Relaxed crystal structures

LiAuBi (F-43m), relaxed in r2SCAN:
{"group": "F-43m", "cell": {"a": 6.533}, "sites": [["Li", "4a", 0, 0, 0], ["Au", "4c", 0.25, 0.25, 0.25], ["Bi", "4b", 0.5, 0.5, 0.5]]}

LiAuTe (F-43m), relaxed in r2SCAN:
{"group": "F-43m", "cell": {"a": 6.446}, "sites": [["Li", "4a", 0, 0, 0], ["Au", "4c", 0.25, 0.25, 0.25], ["Te", "4b", 0.5, 0.5, 0.5]]}

AuCdIn (F-43m), relaxed in r2SCAN:
{"group": "F-43m", "cell": {"a": 6.523}, "sites": [["Cd", "4a", 0, 0, 0], ["Au", "4c", 0.25, 0.25, 0.25], ["In", "4b", 0.5, 0.5, 0.5]]}

NaAuSb (F-43m), relaxed in r2SCAN:
{"group": "F-43m", "cell": {"a": 6.588}, "sites": [["Na", "4a", 0, 0, 0], ["Au", "4c", 0.25, 0.25, 0.25], ["Sb", "4b", 0.5, 0.5, 0.5]]}

NaAuBi (F-43m), relaxed in r2SCAN:
{"group": "F-43m", "cell": {"a": 6.758}, "sites": [["Na", "4a", 0, 0, 0], ["Au", "4c", 0.25, 0.25, 0.25], ["Bi", "4b", 0.5, 0.5, 0.5]]}
